Relaxed surfaces of Gd3Ni6Sn2 (Im-3m)

Miller indices refer to the conventional cell with roughly a = 9.1 Å. A slab's termination, or an adsorbate's site, needn't be the most stable one. Unless it was free, the lattice is the bulk crystal's, which may come from another functional.

A (110) slab (24 Gd, 48 Ni and 16 Sn atoms), relaxed in r2SCAN with the first 30 atoms held:
88
Lattice="9.1395 0 0 0 12.9252 0 0 0 26.4039" pbc="T T F"
Sn 2.285 0 10.921
Sn 6.855 0 10.921
Sn 2.285 6.463 10.921
Sn 6.855 6.463 10.921
Ni 1.437 2.215 11.937
Ni 7.702 2.215 11.937
Ni 3.133 4.247 11.937
Ni 6.007 4.247 11.937
Ni 3.133 8.678 11.937
Ni 6.007 8.678 11.937
Ni 1.437 10.71 11.937
Ni 7.702 10.71 11.937
Ni 0 0 12.12
Ni 4.57 6.463 12.12
Gd 4.57 1.901 12.251
Gd 0 4.561 12.251
Gd 0 8.364 12.251
Gd 4.57 11.024 12.251
Gd 1.881 0 14.153
Gd 7.259 0 14.153
Ni 0 2.032 14.153
Sn 2.285 3.231 14.153
Sn 6.855 3.231 14.153
Ni 4.57 4.43 14.153
Gd 2.689 6.463 14.153
Gd 6.451 6.463 14.153
Ni 4.57 8.495 14.153
Sn 2.285 9.694 14.153
Sn 6.855 9.694 14.153
Ni 0 10.893 14.153
Sn 2.285 3.231 7.511
Sn 6.855 3.231 7.511
Sn 2.285 9.694 7.511
Sn 6.855 9.694 7.511
Gd 2.714 0 7.734
Gd 6.426 0 7.734
Gd 1.856 6.463 7.734
Gd 7.283 6.463 7.734
Ni 4.57 2.063 8.111
Ni 0 4.4 8.111
Ni 0 8.525 8.111
Ni 4.57 10.862 8.111
Gd 0 1.892 9.511
Gd 4.57 4.57 9.511
Gd 4.57 8.355 9.511
Gd 0 11.033 9.511
Ni 4.57 0 9.678
Ni 0 6.463 9.678
Ni 2.997 2.235 9.926
Ni 6.143 2.235 9.926
Ni 1.573 4.227 9.926
Ni 7.567 4.227 9.926
Ni 1.573 8.698 9.926
Ni 7.567 8.698 9.926
Ni 2.997 10.69 9.926
Ni 6.143 10.69 9.926
Gd 4.57 1.865 15.952
Gd 0 4.598 15.952
Gd 0 8.328 15.952
Gd 4.57 11.06 15.952
Ni 0 0 16.22
Ni 4.57 6.463 16.22
Ni 1.348 2.173 16.356
Ni 7.792 2.173 16.356
Ni 3.222 4.29 16.356
Ni 5.918 4.29 16.356
Ni 3.222 8.635 16.356
Ni 5.918 8.635 16.356
Ni 1.348 10.752 16.356
Ni 7.792 10.752 16.356
Sn 2.192 0 17.599
Sn 6.948 0 17.599
Sn 2.378 6.463 17.599
Sn 6.761 6.463 17.599
Ni 3.164 2.311 18.078
Ni 5.975 2.311 18.078
Ni 1.406 4.152 18.078
Ni 7.734 4.152 18.078
Ni 1.406 8.773 18.078
Ni 7.734 8.773 18.078
Ni 3.164 10.614 18.078
Ni 5.975 10.614 18.078
Ni 4.57 0 18.21
Ni 0 6.463 18.21
Gd 0 2.036 18.746
Gd 4.57 4.426 18.746
Gd 4.57 8.499 18.746
Gd 0 10.889 18.746

A (111) slab (24 Gd, 48 Ni and 16 Sn atoms, net moment 6.9 μB), relaxed in r2SCAN:
88
Lattice="12.9252 0 0 6.4626 11.1935 0 0 0 25.9333" pbc="T T F"
Ni 14.698 3.957 8.402
Ni 9.003 7.679 8.402
Ni 15.074 10.751 8.402
Sn 12.925 7.462 8.509
Gd 6.421 1.124 8.697
Gd 8.741 4.999 8.697
Gd 4.225 5.071 8.697
Sn 3.297 1.94 8.787
Sn 9.596 1.885 8.787
Ni 12.604 4.988 8.85
Sn 6.494 7.368 8.787
Ni 15.229 8.422 8.85
Ni 10.943 8.978 8.85
Gd 12.909 2.173 9.223
Gd 8.353 10.121 9.223
Gd 17.514 10.093 9.223
Ni 14.867 6.09 9.454
Ni 10.766 6.467 9.454
Ni 13.143 9.83 9.454
Ni 10.832 3.761 10.179
Ni 17.178 7.5 10.179
Ni 10.766 11.126 10.179
Ni 8.853 0.13 10.693
Ni 2.148 3.462 10.693
Ni 8.387 7.602 10.693
Ni 2.293 1.037 11.185
Ni 10.88 1.467 11.185
Ni 6.214 8.689 11.185
Gd 12.937 5.22 11.388
Gd 10.978 8.573 11.388
Gd 14.861 8.594 11.388
Sn 6.467 0.01 11.626
Sn 3.238 5.588 11.626
Sn 9.683 5.596 11.626
Sn 0 0 11.729
Gd 4.536 2.606 11.845
Gd 8.4 2.625 11.845
Gd 6.452 5.962 11.845
Ni 13.135 2.535 12.007
Ni 8.553 9.744 12.007
Ni 17.087 10.108 12.007
Ni 4.15 -0.001 12.742
Ni 10.851 3.594 12.742
Ni 4.387 7.6 12.742
Ni 8.537 0.137 13.192
Ni 2.313 3.732 13.192
Ni 8.538 7.324 13.192
Ni 6.252 1.196 13.926
Ni 8.763 4.817 13.926
Ni 4.372 5.181 13.926
Gd 1.927 1.125 14.089
Gd 10.987 1.106 14.089
Gd 6.474 8.962 14.089
Sn 6.463 3.731 14.205
Sn 12.921 3.721 14.308
Sn 9.687 9.337 14.308
Sn 16.168 9.329 14.308
Gd 10.989 6.331 14.545
Gd 14.873 6.351 14.545
Gd 12.913 9.704 14.545
Ni 8.508 2.264 14.748
Ni 4.169 2.694 14.748
Ni 6.711 6.236 14.748
Ni 4.314 0.269 15.24
Ni 10.535 3.602 15.24
Ni 4.538 7.323 15.24
Ni 15.084 3.799 15.754
Ni 8.673 7.424 15.754
Ni 15.019 11.164 15.754
Ni 12.708 5.095 16.48
Ni 15.085 8.458 16.48
Ni 10.983 8.835 16.48
Gd 6.479 1.558 16.71
Gd 4.572 4.804 16.71
Gd 8.337 4.832 16.71
Sn 3.165 1.791 17.146
Sn 9.792 1.846 17.146
Ni 14.908 5.947 17.084
Ni 10.622 6.503 17.084
Sn 6.431 7.557 17.146
Ni 13.246 9.937 17.084
Gd 12.967 2.607 17.236
Gd 8.7 9.854 17.236
Gd 17.109 9.926 17.236
Sn 12.925 7.462 17.424
Ni 10.777 4.174 17.531
Ni 16.847 7.246 17.531
Ni 11.152 10.967 17.531

A (100) slab (24 Gd, 48 Ni and 16 Sn atoms, net moment 1.7 μB), relaxed in r2SCAN with the first 44 atoms held:
88
Lattice="9.1395 0 0 0 9.1395 0 0 0 32.2218" pbc="T T F"
Ni 4.57 1.437 12.26
Ni 1.437 4.57 12.26
Ni 7.702 4.57 12.26
Ni 4.57 7.702 12.26
Gd 4.57 4.57 12.704
Sn 2.285 2.285 13.107
Sn 6.855 2.285 13.107
Sn 2.285 6.855 13.107
Sn 6.855 6.855 13.107
Gd 0 0 13.511
Ni 3.133 0 13.955
Ni 6.007 0 13.955
Ni 0 3.133 13.955
Ni 0 6.007 13.955
Ni 1.437 1.437 15.392
Ni 7.702 1.437 15.392
Gd 4.57 1.881 15.392
Gd 1.881 4.57 15.392
Gd 7.259 4.57 15.392
Gd 4.57 7.259 15.392
Ni 1.437 7.702 15.392
Ni 7.702 7.702 15.392
Ni 3.133 0 16.829
Ni 6.007 0 16.829
Ni 0 3.133 16.829
Ni 0 6.007 16.829
Gd 0 0 17.273
Sn 2.285 2.285 17.677
Sn 6.855 2.285 17.677
Sn 2.285 6.855 17.677
Sn 6.855 6.855 17.677
Gd 4.57 4.57 18.081
Ni 4.57 1.437 18.525
Ni 1.437 4.57 18.525
Ni 7.702 4.57 18.525
Ni 4.57 7.702 18.525
Gd 2.689 0 19.962
Gd 6.451 0 19.962
Gd 0 2.689 19.962
Ni 3.133 3.133 19.962
Ni 6.007 3.133 19.962
Ni 3.133 6.007 19.962
Ni 6.007 6.007 19.962
Gd 0 6.451 19.962
Gd 0 0 8.015
Ni 3.358 0 8.233
Ni 5.781 0 8.233
Ni 0 3.358 8.233
Ni 0 5.781 8.233
Sn 2.247 2.247 8.359
Sn 6.893 2.247 8.359
Sn 2.247 6.893 8.359
Sn 6.893 6.893 8.359
Gd 4.57 4.57 8.852
Ni 4.57 1.75 9.468
Ni 1.75 4.57 9.468
Ni 7.39 4.57 9.468
Ni 4.57 7.39 9.468
Gd 2.702 0 10.785
Gd 6.438 0 10.785
Gd 0 2.702 10.785
Ni 3.121 3.121 10.833
Ni 6.019 3.121 10.833
Ni 3.121 6.019 10.833
Ni 6.019 6.019 10.833
Gd 0 6.438 10.785
Ni 4.57 1.552 21.339
Ni 1.552 4.57 21.339
Ni 7.588 4.57 21.339
Ni 4.57 7.588 21.339
Gd 4.57 4.57 21.917
Sn 2.277 2.277 22.292
Sn 6.862 2.277 22.292
Sn 2.277 6.862 22.292
Sn 6.862 6.862 22.292
Gd 0 0 22.398
Ni 3.292 0 22.988
Ni 5.847 0 22.988
Ni 0 3.292 22.988
Ni 0 5.847 22.988
Ni 1.235 1.235 24.343
Ni 7.904 1.235 24.343
Ni 1.235 7.904 24.343
Ni 7.904 7.904 24.343
Gd 4.57 1.832 24.438
Gd 1.832 4.57 24.438
Gd 7.308 4.57 24.438
Gd 4.57 7.308 24.438

A (110) slab (24 Gd, 48 Ni and 16 Sn atoms), relaxed in RPBE with the first 44 atoms held:
88
Lattice="9.3067 0 0 0 13.1617 0 0 0 26.6072" pbc="T T F"
Gd 0 2.053 6.409
Gd 4.653 4.528 6.409
Gd 4.653 8.634 6.409
Gd 0 11.109 6.409
Ni 4.653 0 6.937
Ni 0 6.581 6.937
Ni 3.228 2.354 7.063
Ni 6.079 2.354 7.063
Ni 1.426 4.227 7.063
Ni 7.881 4.227 7.063
Ni 1.426 8.935 7.063
Ni 7.881 8.935 7.063
Ni 3.228 10.808 7.063
Ni 6.079 10.808 7.063
Sn 2.237 0 7.58
Sn 7.07 0 7.58
Sn 2.417 6.581 7.58
Sn 6.89 6.581 7.58
Ni 1.374 2.216 8.835
Ni 7.932 2.216 8.835
Ni 3.279 4.365 8.835
Ni 6.028 4.365 8.835
Ni 3.279 8.797 8.835
Ni 6.028 8.797 8.835
Ni 1.374 10.945 8.835
Ni 7.932 10.945 8.835
Ni 0 0 8.987
Ni 4.653 6.581 8.987
Gd 4.653 1.9 9.25
Gd 0 4.681 9.25
Gd 0 8.481 9.25
Gd 4.653 11.262 9.25
Gd 1.918 0 11.086
Gd 7.389 0 11.086
Ni 0 2.065 11.086
Sn 2.327 3.29 11.086
Sn 6.98 3.29 11.086
Ni 4.653 4.516 11.086
Gd 2.736 6.581 11.086
Gd 6.571 6.581 11.086
Ni 4.653 8.646 11.086
Sn 2.327 9.871 11.086
Sn 6.98 9.871 11.086
Ni 0 11.097 11.086
Ni 0 0 13.131
Gd 4.653 1.941 13.055
Gd 0 4.64 13.055
Ni 4.653 6.581 13.131
Gd 0 8.522 13.055
Gd 4.653 11.221 13.055
Ni 1.392 2.233 13.315
Ni 7.914 2.233 13.315
Ni 3.261 4.348 13.315
Ni 6.046 4.348 13.315
Ni 3.261 8.814 13.315
Ni 6.046 8.814 13.315
Ni 1.392 10.929 13.315
Ni 7.914 10.929 13.315
Sn 2.327 0 14.361
Sn 6.98 0 14.361
Sn 2.326 6.581 14.361
Sn 6.98 6.581 14.361
Ni 3.026 2.271 15.396
Ni 6.281 2.271 15.396
Ni 1.627 4.31 15.396
Ni 7.679 4.31 15.396
Ni 1.627 8.852 15.396
Ni 7.679 8.852 15.396
Ni 3.026 10.891 15.396
Ni 6.281 10.891 15.396
Ni 4.653 0 15.642
Ni 0 6.581 15.642
Gd 0 1.945 15.8
Gd 4.653 4.635 15.8
Gd 4.653 8.526 15.8
Gd 0 11.216 15.8
Ni 4.653 2.093 17.236
Ni 0 4.488 17.236
Ni 0 8.674 17.236
Ni 4.653 11.069 17.236
Gd 2.766 0 17.607
Gd 6.541 0 17.607
Gd 1.888 6.581 17.607
Gd 7.419 6.581 17.607
Sn 2.327 3.29 17.873
Sn 6.98 3.29 17.873
Sn 2.327 9.871 17.873
Sn 6.98 9.871 17.873

A (110) slab (24 Gd, 48 Ni and 16 Sn atoms), relaxed in RPBE with the first 44 atoms held:
88
Lattice="9.3067 0 0 0 13.1617 0 0 0 26.6072" pbc="T T F"
Sn 2.327 3.29 6.236
Sn 6.98 3.29 6.236
Sn 2.327 9.871 6.236
Sn 6.98 9.871 6.236
Gd 2.769 0 6.489
Gd 6.538 0 6.489
Gd 1.885 6.581 6.489
Gd 7.422 6.581 6.489
Ni 4.653 2.094 6.848
Ni 0 4.487 6.848
Ni 0 8.675 6.848
Ni 4.653 11.068 6.848
Gd 0 1.946 8.311
Gd 4.653 4.634 8.311
Gd 4.653 8.527 8.311
Gd 0 11.215 8.311
Ni 4.653 0 8.458
Ni 0 6.581 8.458
Ni 3.049 2.274 8.706
Ni 6.258 2.274 8.706
Ni 1.604 4.307 8.706
Ni 7.703 4.307 8.706
Ni 1.604 8.855 8.706
Ni 7.703 8.855 8.706
Ni 3.049 10.888 8.706
Ni 6.258 10.888 8.706
Sn 2.327 0 9.73
Sn 6.98 0 9.73
Sn 2.327 6.581 9.73
Sn 6.98 6.581 9.73
Ni 1.46 2.258 10.763
Ni 7.846 2.258 10.763
Ni 3.193 4.323 10.763
Ni 6.114 4.323 10.763
Ni 3.193 8.839 10.763
Ni 6.114 8.839 10.763
Ni 1.46 10.904 10.763
Ni 7.846 10.904 10.763
Ni 0 0 10.956
Ni 4.653 6.581 10.956
Gd 4.653 1.935 11.086
Gd 0 4.646 11.086
Gd 0 8.515 11.086
Gd 4.653 11.227 11.086
Gd 1.894 0 13.037
Gd 7.412 0 13.037
Ni 0 2.062 12.954
Sn 2.327 3.29 13.027
Sn 6.98 3.29 13.027
Ni 4.653 4.519 12.954
Gd 2.759 6.581 13.037
Gd 6.548 6.581 13.037
Ni 4.653 8.643 12.954
Sn 2.327 9.871 13.027
Sn 6.98 9.871 13.027
Ni 0 11.1 12.954
Gd 4.653 1.901 14.851
Gd 0 4.68 14.851
Gd 0 8.482 14.851
Gd 4.653 11.261 14.851
Ni 0 0 15.154
Ni 4.653 6.581 15.154
Ni 1.364 2.208 15.261
Ni 7.942 2.208 15.261
Ni 3.289 4.373 15.261
Ni 6.018 4.373 15.261
Ni 3.289 8.789 15.261
Ni 6.018 8.789 15.261
Ni 1.364 10.953 15.261
Ni 7.942 10.953 15.261
Sn 2.238 0 16.538
Sn 7.068 0 16.538
Sn 2.415 6.581 16.538
Sn 6.892 6.581 16.538
Ni 3.225 2.357 17.032
Ni 6.082 2.357 17.032
Ni 1.429 4.223 17.032
Ni 7.878 4.223 17.032
Ni 1.429 8.938 17.032
Ni 7.878 8.938 17.032
Ni 3.225 10.804 17.032
Ni 6.082 10.804 17.032
Ni 4.653 0 17.161
Ni 0 6.581 17.161
Gd 0 2.055 17.693
Gd 4.653 4.525 17.693
Gd 4.653 8.636 17.693
Gd 0 11.106 17.693

A (110) slab with O added as an adsorbate (24 Gd, 48 Ni, 1 O and 16 Sn atoms, net moment 0.6 μB), relaxed in RPBE with the first 44 atoms held:
89
Lattice="9.3067 0 0 0 13.1617 0 0 0 26.6072" pbc="T T F"
Gd 0 2.053 6.409
Gd 4.653 4.528 6.409
Gd 4.653 8.634 6.409
Gd 0 11.109 6.409
Ni 4.653 0 6.937
Ni 0 6.581 6.937
Ni 3.228 2.354 7.063
Ni 6.079 2.354 7.063
Ni 1.426 4.227 7.063
Ni 7.881 4.227 7.063
Ni 1.426 8.935 7.063
Ni 7.881 8.935 7.063
Ni 3.228 10.808 7.063
Ni 6.079 10.808 7.063
Sn 2.237 0 7.58
Sn 7.07 0 7.58
Sn 2.417 6.581 7.58
Sn 6.89 6.581 7.58
Ni 1.374 2.216 8.835
Ni 7.932 2.216 8.835
Ni 3.279 4.365 8.835
Ni 6.028 4.365 8.835
Ni 3.279 8.797 8.835
Ni 6.028 8.797 8.835
Ni 1.374 10.945 8.835
Ni 7.932 10.945 8.835
Ni 0 0 8.987
Ni 4.653 6.581 8.987
Gd 4.653 1.9 9.25
Gd 0 4.681 9.25
Gd 0 8.481 9.25
Gd 4.653 11.262 9.25
Gd 1.918 0 11.086
Gd 7.389 0 11.086
Ni 0 2.065 11.086
Sn 2.327 3.29 11.086
Sn 6.98 3.29 11.086
Ni 4.653 4.516 11.086
Gd 2.736 6.581 11.086
Gd 6.571 6.581 11.086
Ni 4.653 8.646 11.086
Sn 2.327 9.871 11.086
Sn 6.98 9.871 11.086
Ni 0 11.097 11.086
Ni 9.305 -0.001 13.125
Gd 4.652 1.941 13.065
Gd 0.004 4.613 13.052
Gd 0.004 8.547 13.052
Gd 4.652 11.219 13.064
Ni 4.656 6.581 13.165
Ni 1.403 2.218 13.305
Ni 7.909 2.208 13.296
Ni 3.256 4.344 13.325
Ni 6.051 4.335 13.342
Ni 3.255 8.816 13.324
Ni 6.051 8.825 13.341
Ni 1.403 10.94 13.306
Ni 7.909 10.951 13.297
Sn 7.079 6.58 14.235
Sn 2.253 6.58 14.293
Sn 2.315 -0.001 14.388
Sn 6.985 -0.001 14.394
Ni 3.014 2.278 15.395
Ni 6.297 2.297 15.382
Ni 1.644 4.344 15.436
Ni 1.646 8.817 15.435
Ni 3.017 10.883 15.396
Ni 6.293 10.864 15.383
Ni 7.651 4.372 15.46
Ni 7.649 8.789 15.459
Ni 4.65 13.157 15.643
Ni 9.283 6.58 15.698
Gd 0 1.967 15.786
Gd 0 11.193 15.786
Gd 4.655 4.712 15.866
Gd 4.655 8.447 15.866
O 4.91 6.58 17.144
Ni 4.657 2.111 17.228
Ni 4.657 11.048 17.231
Ni 9.301 4.5 17.265
Ni 9.301 8.659 17.264
Gd 2.774 -0.001 17.617
Gd 6.53 -0.001 17.622
Gd 1.992 6.579 17.579
Gd 7.143 6.579 17.618
Sn 2.294 3.248 17.872
Sn 7.036 3.207 17.88
Sn 2.294 9.911 17.872
Sn 7.036 9.952 17.88
